Relaxed structures from a DFT study of a vacancy of O in In2O3 (Ia-3)

They can include metastable forms and reference structures, such as a clean host or a free molecule. Learned potentials proposed many of the starting structures, and made any amorphous part.

A periodic cell (In64O95, charge +2), relaxed in HSE06:
159
Lattice="-10.1395 0 10.1395 -10.1395 0 -10.1395 0 -10.1395 -10.1395" pbc="T T T"
In -10.475 -10.134 -17.743
O -8.937 -9.013 -16.775
O -11.704 -8.944 -16.326
In -10.145 -7.605 -15.553
In -7.599 -9.796 -15.199
O -13.642 -8.946 -14.091
O -9.024 -8.572 -14.022
O -11.255 -6.634 -14.013
O -6.264 -9.024 -13.629
In -14.859 -10.13 -12.661
In -9.807 -10.116 -12.675
In -4.689 -10.132 -12.701
In -12.679 -7.595 -12.679
In -7.61 -7.574 -12.696
In -10.49 -5.062 -12.678
O -11.321 -9.006 -11.694
O -8.948 -6.169 -11.708
O -8.571 -8.916 -11.282
O -14.086 -8.574 -11.333
O -3.954 -8.58 -11.333
O -6.187 -6.633 -11.332
O -11.715 -6.254 -11.257
O -11.258 -3.495 -11.337
In -10.15 -7.57 -10.489
In -12.651 -9.783 -10.148
In -2.529 -9.799 -10.14
In -7.604 -5.405 -10.138
In -12.679 -4.713 -10.145
In -15.217 -7.609 -9.807
In -5.055 -7.589 -9.803
In -10.14 -2.529 -9.797
O -6.63 -8.954 -9.047
O -16.774 -8.931 -9.022
O -13.658 -6.253 -9.039
O -3.511 -6.267 -9.018
O -8.585 -3.879 -9.017
O -11.704 -1.19 -9.017
O -1.112 -8.565 -8.945
O -11.283 -8.542 -8.939
O -9.029 -6.642 -8.947
O -14.138 -3.471 -8.932
O -13.996 -9.039 -8.576
O -3.888 -9.035 -8.576
O -16.415 -6.162 -8.582
O -6.267 -6.197 -8.573
O -11.353 -3.953 -8.578
O -8.943 -1.115 -8.57
In -17.74 -7.591 -7.598
In -12.704 -7.569 -7.609
In -7.612 -7.613 -7.626
In -2.54 -7.614 -7.601
In -14.843 -5.086 -7.609
In -9.807 -5.068 -7.612
In -4.73 -5.076 -7.599
In -12.67 -2.524 -7.601
In -7.608 -2.535 -7.601
In -10.631 -10.045 -7.529
O -8.923 -9.183 -6.773
O -11.337 -6.184 -6.638
O -1.205 -6.18 -6.634
O -16.359 -4.032 -6.574
O -6.267 -3.961 -6.639
O -14.032 -1.119 -6.628
O -16.319 -8.572 -6.262
O -6.22 -8.599 -6.274
O -14.097 -6.632 -6.261
O -3.966 -6.65 -6.268
O -9.023 -3.524 -6.253
O -11.253 -1.558 -6.252
O -8.584 -6.313 -6.193
O -18.721 -6.246 -6.181
O -13.63 -3.872 -6.19
O -3.499 -3.883 -6.188
O -6.631 -1.197 -6.167
O -11.736 -8.903 -6.138
In -10.147 -7.586 -5.406
In -15.172 -2.552 -5.378
In -5.07 -2.547 -5.419
In -7.602 -9.831 -5.079
In -12.68 -5.411 -5.067
In -2.541 -5.421 -5.065
In -7.605 -4.743 -5.08
In -12.666 -0.334 -5.065
In -17.753 -4.742 -5.027
In -15.21 -7.605 -4.723
In -5.077 -7.618 -4.735
In -10.143 -2.538 -4.722
O -13.641 -8.943 -3.96
O -16.767 -6.264 -3.951
O -6.644 -6.277 -3.968
O -11.707 -3.877 -3.965
O -1.562 -3.87 -3.966
O -9.02 -8.593 -3.934
O -11.261 -6.642 -3.877
O -16.321 -3.5 -3.862
O -6.184 -3.522 -3.877
O -14.086 -1.554 -3.858
O -3.95 -1.578 -3.885
O -8.574 -1.193 -3.888
O -6.265 -9.04 -3.518
O -14.015 -6.186 -3.501
O -3.882 -6.19 -3.512
O -8.947 -3.954 -3.495
O -19.084 -3.95 -3.507
O -11.325 -1.118 -3.483
In -7.604 -7.616 -2.552
In -10.485 -5.101 -2.565
In -12.677 -7.608 -2.532
In -15.549 -5.069 -2.524
In -5.413 -5.084 -2.545
In -7.602 -2.564 -2.544
In -17.734 -2.53 -2.518
In -12.685 -2.54 -2.549
In -2.533 -2.54 -2.536
O -11.332 -9.027 -1.571
O -8.945 -6.188 -1.574
O -3.885 -3.96 -1.565
O -14.018 -3.946 -1.563
O -6.216 -1.151 -1.633
O -16.382 -1.109 -1.552
O -6.187 -6.638 -1.206
O -11.269 -3.542 -1.249
O -19.156 -1.561 -1.192
O -8.572 -8.94 -1.13
O -11.708 -6.272 -1.118
O -16.769 -3.869 -1.103
O -6.654 -3.875 -1.107
O -13.595 -1.202 -1.069
O -3.511 -1.199 -1.111
O -8.972 -1.503 -1.017
In -5.071 -2.554 -0.357
In -10.139 -7.602 -0.343
In -15.205 -2.526 -0.327
In -7.434 -0.24 -0.195
In -7.604 -5.419 -0.013
In -12.708 -4.758 -0.021
In -17.742 -0.337 0.005
In -10.181 -2.659 0.243
O -8.58 -3.76 1.13
O -11.439 -1.172 1.117
O -9.025 -6.575 1.189
O -14.066 -3.492 1.198
O -16.324 -1.56 1.208
O -6.361 -1.551 1.164
O -11.338 -3.973 1.538
In -12.652 -2.564 2.546
In -15.55 0 2.539
In -5.42 -0.001 2.54
In -9.813 -5.069 2.556
In -7.461 -2.692 2.585
O -13.983 -1.123 3.481
O -9.005 -3.472 3.853
O -11.241 -1.559 3.862
O -6.64 -1.242 3.923
In -12.69 -0.356 5.088
In -10.13 -2.53 5.424
O -8.565 -1.201 6.19
O -11.333 -1.115 6.626
In -9.796 -0.002 7.604

A periodic cell (In64O95, charge +1, net moment 1 μB), relaxed in HSE06:
159
Lattice="-10.1395 0 10.1395 -10.1395 0 -10.1395 0 -10.1395 -10.1395" pbc="T T T"
O -8.956 -9.022 -16.771
O -11.706 -8.922 -16.337
In -10.117 -7.594 -15.532
In -7.601 -9.801 -15.206
O -13.637 -8.94 -14.089
O -9.019 -8.58 -14.004
O -11.253 -6.637 -14.008
O -6.259 -9.021 -13.629
In -12.668 -7.607 -12.664
In -7.613 -7.6 -12.685
In -10.479 -5.071 -12.67
O -11.32 -9.029 -11.697
O -8.948 -6.189 -11.705
O -6.194 -6.608 -11.372
O -14.089 -8.577 -11.331
O -11.255 -3.508 -11.336
O -8.544 -8.94 -11.227
O -3.919 -8.619 -11.205
O -11.701 -6.269 -11.248
In -10.139 -7.611 -10.473
In -2.421 -9.869 -10.27
In -7.63 -5.389 -10.156
In -12.674 -9.8 -10.136
In -12.675 -4.734 -10.14
In -5.109 -7.516 -9.862
In -15.21 -7.609 -9.795
In -10.128 -2.547 -9.804
O -6.472 -8.951 -9.026
O -16.775 -8.948 -9.019
O -1.238 -8.588 -8.964
O -13.65 -6.264 -9.019
O -3.515 -6.345 -9.016
O -8.579 -3.871 -9.021
O -11.7 -1.194 -9.037
O -11.256 -8.577 -8.937
O -9.01 -6.642 -8.944
O -14.096 -3.503 -8.946
O -14.014 -9.025 -8.57
O -16.416 -6.187 -8.574
O -6.275 -6.161 -8.593
O -11.334 -3.952 -8.576
O -8.953 -1.108 -8.577
In -17.742 -7.611 -7.601
In -12.677 -7.606 -7.602
In -7.593 -7.585 -7.599
In -2.461 -7.516 -7.56
In -14.872 -5.072 -7.608
In -9.798 -5.067 -7.6
In -4.742 -5.066 -7.59
In -12.673 -2.539 -7.616
In -7.609 -2.528 -7.601
In -10.487 -0.004 -7.597
O -8.929 -9.018 -6.652
O -13.996 -1.034 -6.709
O -11.336 -6.182 -6.636
O -1.176 -6.147 -6.605
O -16.404 -3.952 -6.639
O -6.273 -3.954 -6.632
O -16.325 -8.578 -6.255
O -6.177 -8.57 -6.273
O -14.094 -6.626 -6.256
O -3.952 -6.646 -6.273
O -9.032 -3.496 -6.265
O -11.271 -1.554 -6.268
O -11.705 -8.944 -6.173
O -18.709 -6.265 -6.187
O -8.572 -6.259 -6.186
O -13.649 -3.85 -6.188
O -3.51 -3.883 -6.182
O -6.636 -1.194 -6.186
In -10.14 -7.599 -5.416
In -15.209 -2.539 -5.416
In -5.075 -2.533 -5.413
In -7.611 -9.787 -5.065
In -12.674 -5.405 -5.074
In -17.746 -4.725 -5.072
In -7.609 -4.722 -5.065
In -12.669 -0.326 -5.067
In -2.543 -5.402 -5.043
In -15.212 -7.603 -4.723
In -5.066 -7.607 -4.715
In -10.142 -2.529 -4.728
O -16.777 -6.261 -3.964
O -6.636 -6.267 -3.957
O -11.71 -3.869 -3.96
O -1.559 -3.876 -3.956
O -8.572 -1.194 -3.951
O -13.645 -8.948 -3.907
O -9.021 -8.568 -3.883
O -11.255 -6.628 -3.874
O -16.326 -3.495 -3.882
O -6.185 -3.504 -3.873
O -14.09 -1.556 -3.907
O -3.955 -1.567 -3.882
O -6.263 -9.025 -3.509
O -14.017 -6.187 -3.495
O -3.875 -6.188 -3.503
O -19.083 -3.954 -3.505
O -8.949 -3.953 -3.506
O -11.332 -1.109 -3.507
In -15.554 -5.046 -2.557
In -2.537 -2.559 -2.553
In -12.673 -7.588 -2.538
In -7.604 -7.603 -2.534
In -10.483 -5.063 -2.539
In -5.419 -5.075 -2.534
In -17.743 -2.531 -2.537
In -12.674 -2.53 -2.542
In -7.607 -2.542 -2.536
In -14.865 0.001 -2.534
In -9.79 -0.006 -2.524
In -4.735 -0.018 -2.536
O -11.303 -9.01 -1.608
O -8.952 -6.184 -1.563
O -14.015 -3.954 -1.569
O -3.877 -3.966 -1.567
O -16.402 -1.113 -1.568
O -6.257 -1.128 -1.56
O -6.188 -6.642 -1.194
O -11.257 -3.506 -1.199
O -19.162 -1.563 -1.198
O -9.019 -1.566 -1.193
O -8.579 -8.943 -1.112
O -11.717 -6.269 -1.108
O -16.778 -3.868 -1.121
O -6.641 -3.882 -1.114
O -13.643 -1.199 -1.122
O -3.5 -1.219 -1.141
In -10.14 -7.596 -0.349
In -5.075 -2.556 -0.345
In -15.209 -2.537 -0.343
In -7.609 -5.422 -0.001
In -12.675 -4.728 -0.006
In -7.589 -0.351 -0.005
In -17.74 -0.342 0
In -10.144 -2.533 0.338
O -8.584 -3.883 1.108
O -11.706 -1.203 1.116
O -9.052 -6.658 1.204
O -14.095 -3.544 1.191
O -16.322 -1.572 1.195
O -6.2 -1.581 1.196
O -11.343 -3.969 1.562
O -8.934 -1.105 1.563
In -9.785 -5.061 2.533
In -7.619 -2.551 2.53
In -12.673 -2.542 2.538
In -15.549 -0.003 2.536
In -10.482 0 2.537
In -5.476 -0.045 2.575
O -14.011 -1.121 3.503
O -9.025 -3.504 3.874
O -11.252 -1.567 3.875
O -6.642 -1.206 3.967
In -12.672 -0.344 5.076
In -10.138 -2.534 5.412
O -8.568 -1.196 6.175
O -11.332 -1.118 6.641
In -9.77 -0.007 7.583

A periodic cell (In64O95, charge +2), relaxed in DD-r2SCAN (23.2% exact exchange):
159
Lattice="-10.079 0 10.079 -10.079 0 -10.079 0 -10.079 -10.079" pbc="T T T"
In -10.413 -10.074 -17.637
O -8.883 -8.962 -16.675
O -11.635 -8.888 -16.226
In -10.086 -7.56 -15.46
In -7.556 -9.739 -15.108
O -13.561 -8.891 -14.009
O -8.975 -8.521 -13.935
O -11.186 -6.595 -13.927
O -6.231 -8.973 -13.546
In -14.771 -10.071 -12.585
In -9.75 -10.057 -12.598
In -4.663 -10.072 -12.627
In -12.604 -7.55 -12.602
In -7.567 -7.527 -12.621
In -10.429 -5.032 -12.602
O -11.258 -8.955 -11.624
O -8.894 -6.128 -11.638
O -14.005 -8.524 -11.266
O -3.934 -8.529 -11.269
O -6.149 -6.595 -11.267
O -11.19 -3.474 -11.271
O -8.522 -8.858 -11.21
O -11.647 -6.218 -11.186
In -10.091 -7.525 -10.425
In -12.576 -9.727 -10.086
In -2.514 -9.741 -10.08
In -7.56 -5.373 -10.077
In -12.606 -4.685 -10.084
In -15.126 -7.564 -9.749
In -5.024 -7.543 -9.746
In -10.08 -2.514 -9.739
O -16.675 -8.876 -8.97
O -6.59 -8.896 -8.994
O -13.577 -6.218 -8.987
O -3.488 -6.232 -8.967
O -8.534 -3.853 -8.966
O -11.635 -1.185 -8.966
O -11.211 -8.492 -8.884
O -1.103 -8.514 -8.89
O -8.977 -6.603 -8.891
O -14.059 -3.449 -8.875
O -13.91 -8.988 -8.523
O -3.863 -8.984 -8.526
O -6.231 -6.155 -8.522
O -16.32 -6.122 -8.53
O -11.289 -3.933 -8.527
O -8.888 -1.105 -8.518
In -7.564 -7.566 -7.579
In -2.525 -7.568 -7.556
In -17.635 -7.546 -7.553
In -12.627 -7.525 -7.564
In -14.756 -5.056 -7.563
In -9.749 -5.038 -7.567
In -4.702 -5.045 -7.555
In -12.595 -2.51 -7.556
In -7.563 -2.52 -7.556
In -10.563 -9.989 -7.488
O -8.864 -9.133 -6.734
O -11.271 -6.146 -6.6
O -1.201 -6.14 -6.595
O -6.232 -3.94 -6.6
O -13.947 -1.11 -6.589
O -16.265 -4.01 -6.535
O -16.22 -8.521 -6.226
O -6.179 -8.547 -6.238
O -14.016 -6.594 -6.226
O -3.946 -6.61 -6.232
O -8.531 -6.277 -6.152
O -13.549 -3.848 -6.151
O -8.973 -3.503 -6.218
O -11.184 -1.549 -6.217
O -11.663 -8.85 -6.101
O -18.61 -6.211 -6.142
O -3.477 -3.857 -6.15
O -6.592 -1.193 -6.127
In -10.085 -7.543 -5.375
In -5.04 -2.532 -5.386
In -15.083 -2.537 -5.346
In -7.554 -9.773 -5.048
In -12.605 -5.38 -5.037
In -2.528 -5.388 -5.035
In -17.648 -4.714 -4.998
In -7.56 -4.716 -5.049
In -12.592 -0.332 -5.035
In -15.12 -7.559 -4.695
In -5.046 -7.573 -4.706
In -10.082 -2.523 -4.696
O -13.56 -8.888 -3.941
O -8.968 -8.542 -3.908
O -11.191 -6.605 -3.853
O -16.667 -6.229 -3.931
O -6.605 -6.242 -3.946
O -11.637 -3.853 -3.946
O -1.555 -3.844 -3.945
O -6.145 -3.5 -3.852
O -3.93 -1.569 -3.861
O -8.525 -1.187 -3.868
O -16.222 -3.478 -3.837
O -14.006 -1.545 -3.833
O -6.23 -8.989 -3.495
O -3.857 -6.15 -3.49
O -13.929 -6.146 -3.479
O -18.97 -3.929 -3.485
O -8.892 -3.933 -3.474
O -11.261 -1.109 -3.462
In -10.422 -5.072 -2.551
In -12.601 -7.564 -2.518
In -7.559 -7.571 -2.536
In -5.382 -5.054 -2.529
In -15.457 -5.039 -2.51
In -17.63 -2.516 -2.503
In -12.612 -2.526 -2.536
In -7.557 -2.548 -2.529
In -2.519 -2.525 -2.521
O -11.267 -8.977 -1.562
O -8.89 -6.149 -1.565
O -13.934 -3.926 -1.555
O -3.861 -3.938 -1.556
O -6.181 -1.142 -1.626
O -16.288 -1.1 -1.542
O -6.148 -6.599 -1.2
O -11.199 -3.521 -1.247
O -19.046 -1.552 -1.188
O -8.521 -8.885 -1.121
O -11.638 -6.238 -1.11
O -16.67 -3.845 -1.094
O -6.616 -3.849 -1.098
O -13.515 -1.199 -1.061
O -3.491 -1.194 -1.102
O -8.92 -1.493 -1.015
In -5.043 -2.537 -0.354
In -10.078 -7.558 -0.34
In -15.116 -2.512 -0.326
In -7.39 -0.235 -0.194
In -7.56 -5.386 -0.012
In -12.632 -4.73 -0.022
In -17.637 -0.334 0.005
In -10.119 -2.645 0.239
O -8.527 -3.739 1.12
O -11.375 -1.168 1.105
O -8.975 -6.538 1.184
O -13.985 -3.472 1.191
O -16.224 -1.552 1.203
O -6.324 -1.539 1.156
O -11.272 -3.952 1.526
In -9.756 -5.039 2.541
In -12.577 -2.547 2.528
In -15.458 0 2.524
In -5.386 -0.001 2.524
In -7.419 -2.673 2.568
O -13.898 -1.113 3.458
O -8.955 -3.451 3.827
O -11.171 -1.551 3.836
O -6.6 -1.237 3.902
In -12.614 -0.353 5.056
In -10.071 -2.516 5.391
O -8.514 -1.197 6.149
O -11.268 -1.105 6.586
In -9.738 -0.002 7.557

A periodic cell (In64O95, charge +1, net moment 1 μB), relaxed in DD-r2SCAN (23.2% exact exchange):
159
Lattice="-10.079 0 10.079 -10.079 0 -10.079 0 -10.079 -10.079" pbc="T T T"
O -8.901 -8.971 -16.673
O -11.638 -8.873 -16.236
In -10.062 -7.55 -15.444
In -7.557 -9.742 -15.115
O -13.556 -8.885 -14.01
O -8.97 -8.527 -13.922
O -11.184 -6.597 -13.926
O -6.225 -8.969 -13.549
In -12.595 -7.561 -12.59
In -7.568 -7.553 -12.611
In -10.418 -5.039 -12.597
O -11.258 -8.976 -11.629
O -8.893 -6.148 -11.637
O -14.009 -8.525 -11.266
O -6.153 -6.572 -11.303
O -11.186 -3.485 -11.271
O -8.497 -8.883 -11.162
O -3.903 -8.561 -11.153
O -11.633 -6.232 -11.181
In -10.079 -7.563 -10.413
In -2.426 -9.802 -10.187
In -12.599 -9.741 -10.076
In -7.582 -5.357 -10.095
In -12.6 -4.704 -10.08
In -5.078 -7.48 -9.795
In -15.12 -7.562 -9.737
In -10.069 -2.53 -9.747
O -16.676 -8.892 -8.969
O -6.466 -8.888 -8.979
O -3.494 -6.301 -8.967
O -13.568 -6.228 -8.969
O -8.526 -3.845 -8.971
O -11.632 -1.19 -8.982
O -11.186 -8.524 -8.883
O -1.218 -8.536 -8.906
O -8.961 -6.6 -8.891
O -14.012 -3.481 -8.889
O -13.929 -8.974 -8.519
O -16.319 -6.146 -8.522
O -6.24 -6.121 -8.541
O -11.267 -3.933 -8.526
O -8.897 -1.099 -8.526
In -17.637 -7.564 -7.556
In -12.602 -7.559 -7.557
In -7.55 -7.542 -7.556
In -14.783 -5.041 -7.562
In -9.739 -5.038 -7.556
In -12.593 -2.528 -7.566
In -7.564 -2.514 -7.556
In -10.423 -0.005 -7.553
In -2.471 -7.495 -7.519
In -4.714 -5.035 -7.546
O -13.906 -1.045 -6.652
O -8.877 -8.966 -6.612
O -11.27 -6.143 -6.596
O -1.179 -6.12 -6.577
O -16.307 -3.927 -6.601
O -6.237 -3.932 -6.593
O -16.226 -8.525 -6.221
O -6.139 -8.513 -6.239
O -14.013 -6.589 -6.221
O -3.935 -6.602 -6.234
O -8.979 -3.477 -6.23
O -11.194 -1.549 -6.23
O -11.637 -8.888 -6.134
O -18.599 -6.227 -6.148
O -8.52 -6.224 -6.147
O -3.488 -3.856 -6.144
O -13.565 -3.831 -6.146
O -6.598 -1.188 -6.146
In -10.079 -7.554 -5.383
In -15.118 -2.517 -5.387
In -5.045 -2.518 -5.381
In -7.561 -9.731 -5.042
In -12.599 -5.374 -5.042
In -2.526 -5.371 -5.019
In -17.639 -4.694 -5.044
In -7.563 -4.695 -5.035
In -12.591 -0.328 -5.033
In -15.121 -7.558 -4.696
In -5.039 -7.56 -4.688
In -10.08 -2.516 -4.698
O -13.564 -8.893 -3.89
O -8.969 -8.518 -3.858
O -16.677 -6.224 -3.944
O -6.598 -6.23 -3.935
O -1.551 -3.851 -3.938
O -11.64 -3.846 -3.937
O -16.225 -3.472 -3.859
O -3.934 -1.558 -3.856
O -14.008 -1.549 -3.874
O -8.52 -1.188 -3.93
O -11.185 -6.591 -3.848
O -6.146 -3.483 -3.848
O -6.228 -8.974 -3.488
O -13.931 -6.149 -3.474
O -3.851 -6.147 -3.482
O -18.967 -3.932 -3.484
O -8.893 -3.932 -3.483
O -11.266 -1.102 -3.483
In -7.56 -7.558 -2.519
In -12.598 -7.546 -2.52
In -15.461 -5.017 -2.542
In -10.421 -5.034 -2.522
In -5.386 -5.043 -2.518
In -17.637 -2.514 -2.525
In -12.598 -2.517 -2.524
In -7.561 -2.526 -2.519
In -2.522 -2.541 -2.537
In -14.777 0.001 -2.52
In -9.732 -0.004 -2.51
In -4.707 -0.016 -2.52
O -11.244 -8.963 -1.591
O -8.897 -6.145 -1.553
O -13.929 -3.935 -1.559
O -3.852 -3.943 -1.558
O -16.306 -1.103 -1.559
O -6.223 -1.116 -1.552
O -6.15 -6.602 -1.188
O -11.187 -3.486 -1.191
O -19.051 -1.554 -1.194
O -8.968 -1.557 -1.187
O -8.529 -8.888 -1.103
O -11.648 -6.235 -1.097
O -6.601 -3.856 -1.103
O -16.678 -3.843 -1.113
O -13.561 -1.193 -1.11
O -3.479 -1.21 -1.129
In -10.082 -7.553 -0.344
In -15.119 -2.521 -0.341
In -5.044 -2.536 -0.341
In -7.564 -5.387 0
In -12.6 -4.701 -0.003
In -17.635 -0.34 -0.001
In -7.546 -0.345 -0.003
In -10.082 -2.518 0.337
O -8.53 -3.855 1.101
O -11.636 -1.197 1.107
O -9 -6.617 1.198
O -14.014 -3.518 1.186
O -16.223 -1.563 1.19
O -6.152 -1.561 1.189
O -11.277 -3.947 1.555
O -8.88 -1.095 1.554
In -9.731 -5.031 2.519
In -12.599 -2.525 2.522
In -7.566 -2.526 2.515
In -15.458 -0.002 2.52
In -10.42 0 2.521
In -5.405 -0.019 2.541
O -13.927 -1.11 3.482
O -8.972 -3.479 3.847
O -11.184 -1.557 3.849
O -6.589 -1.186 3.932
In -12.598 -0.341 5.045
In -10.077 -2.518 5.378
O -8.515 -1.189 6.132
O -11.266 -1.108 6.601
In -9.716 -0.005 7.539

A periodic cell (In64O95, charge +2), relaxed in r2SCAN:
159
Lattice="-10.1569 0 10.1569 -10.1569 0 -10.1569 0 -10.1569 -10.1569" pbc="T T T"
In -10.494 -10.151 -17.774
O -8.953 -9.03 -16.805
O -11.727 -8.959 -16.353
In -10.163 -7.618 -15.58
In -7.614 -9.814 -15.224
O -13.664 -8.961 -14.115
O -9.043 -8.586 -14.044
O -11.274 -6.647 -14.036
O -6.277 -9.041 -13.65
In -14.885 -10.148 -12.682
In -9.826 -10.135 -12.695
In -4.7 -10.15 -12.723
In -12.702 -7.608 -12.7
In -7.624 -7.587 -12.718
In -10.51 -5.071 -12.699
O -11.343 -9.023 -11.716
O -8.963 -6.179 -11.729
O -14.111 -8.588 -11.352
O -3.963 -8.593 -11.354
O -6.198 -6.647 -11.353
O -11.277 -3.5 -11.357
O -8.588 -8.929 -11.298
O -11.738 -6.265 -11.274
In -10.168 -7.584 -10.507
In -12.673 -9.802 -10.165
In -2.533 -9.816 -10.157
In -7.618 -5.415 -10.155
In -12.703 -4.72 -10.162
In -15.243 -7.622 -9.823
In -5.063 -7.601 -9.821
In -10.158 -2.534 -9.814
O -6.642 -8.966 -9.06
O -13.68 -6.266 -9.055
O -16.805 -8.947 -9.038
O -11.297 -8.558 -8.954
O -1.113 -8.578 -8.96
O -9.045 -6.655 -8.961
O -3.514 -6.279 -9.035
O -8.598 -3.884 -9.034
O -11.726 -1.193 -9.035
O -14.164 -3.476 -8.946
O -14.02 -9.056 -8.589
O -3.894 -9.051 -8.591
O -16.444 -6.172 -8.595
O -6.277 -6.204 -8.587
O -11.373 -3.961 -8.591
O -8.958 -1.115 -8.583
In -17.771 -7.605 -7.611
In -12.725 -7.585 -7.622
In -7.622 -7.623 -7.637
In -2.544 -7.626 -7.614
In -14.87 -5.094 -7.622
In -9.823 -5.077 -7.625
In -4.737 -5.083 -7.614
In -12.692 -2.529 -7.614
In -7.621 -2.539 -7.614
In -10.64 -10.069 -7.548
O -8.936 -9.193 -6.779
O -11.356 -6.195 -6.652
O -6.278 -3.969 -6.652
O -1.209 -6.19 -6.647
O -16.39 -4.037 -6.588
O -14.055 -1.12 -6.641
O -16.347 -8.586 -6.273
O -6.227 -8.61 -6.284
O -3.974 -6.661 -6.279
O -14.123 -6.646 -6.273
O -9.04 -3.528 -6.265
O -11.272 -1.562 -6.265
O -11.756 -8.921 -6.152
O -18.753 -6.258 -6.19
O -8.595 -6.321 -6.202
O -13.652 -3.879 -6.201
O -3.502 -3.888 -6.199
O -6.644 -1.2 -6.177
In -10.163 -7.603 -5.419
In -15.2 -2.558 -5.389
In -5.079 -2.551 -5.429
In -7.613 -9.847 -5.086
In -12.702 -5.423 -5.077
In -2.547 -5.43 -5.074
In -7.618 -4.75 -5.088
In -12.689 -0.335 -5.074
In -17.784 -4.749 -5.037
In -15.237 -7.618 -4.731
In -5.085 -7.631 -4.742
In -10.16 -2.543 -4.731
O -13.664 -8.958 -3.97
O -16.797 -6.276 -3.961
O -6.657 -6.288 -3.975
O -11.729 -3.884 -3.975
O -1.568 -3.875 -3.975
O -9.036 -8.606 -3.937
O -11.279 -6.659 -3.885
O -16.35 -3.504 -3.869
O -6.194 -3.524 -3.883
O -14.114 -1.558 -3.865
O -3.959 -1.581 -3.891
O -8.589 -1.196 -3.897
O -6.276 -9.057 -3.521
O -14.038 -6.196 -3.506
O -3.888 -6.199 -3.516
O -19.118 -3.957 -3.511
O -8.963 -3.963 -3.5
O -11.347 -1.12 -3.489
In -7.617 -7.628 -2.555
In -10.504 -5.111 -2.571
In -12.709 -2.546 -2.556
In -12.699 -7.623 -2.538
In -15.577 -5.078 -2.53
In -5.424 -5.092 -2.549
In -7.617 -2.568 -2.546
In -17.766 -2.535 -2.523
In -2.539 -2.544 -2.54
O -11.353 -9.045 -1.575
O -8.96 -6.198 -1.578
O -14.043 -3.955 -1.569
O -3.891 -3.967 -1.57
O -6.23 -1.151 -1.636
O -16.413 -1.11 -1.556
O -11.288 -3.547 -1.254
O -6.197 -6.651 -1.208
O -19.192 -1.565 -1.195
O -8.586 -8.955 -1.13
O -11.729 -6.285 -1.121
O -16.8 -3.876 -1.104
O -6.667 -3.881 -1.108
O -13.62 -1.207 -1.073
O -3.517 -1.202 -1.112
O -8.991 -1.509 -1.024
In -5.082 -2.556 -0.357
In -10.157 -7.616 -0.344
In -15.233 -2.531 -0.329
In -7.452 -0.24 -0.189
In -7.618 -5.429 -0.012
In -12.73 -4.766 -0.023
In -17.773 -0.338 0.005
In -10.197 -2.666 0.244
O -8.592 -3.774 1.13
O -11.472 -1.179 1.112
O -9.043 -6.591 1.192
O -14.091 -3.498 1.198
O -16.351 -1.565 1.21
O -6.368 -1.554 1.165
O -11.358 -3.983 1.54
In -12.673 -2.565 2.545
In -15.578 0 2.544
In -5.428 -0.001 2.544
In -9.829 -5.078 2.561
In -7.482 -2.689 2.587
O -14.008 -1.124 3.485
O -9.024 -3.477 3.86
O -11.257 -1.563 3.866
O -6.653 -1.243 3.931
In -12.712 -0.356 5.094
In -10.149 -2.534 5.434
O -8.579 -1.204 6.199
O -11.354 -1.115 6.638
In -9.813 -0.002 7.616
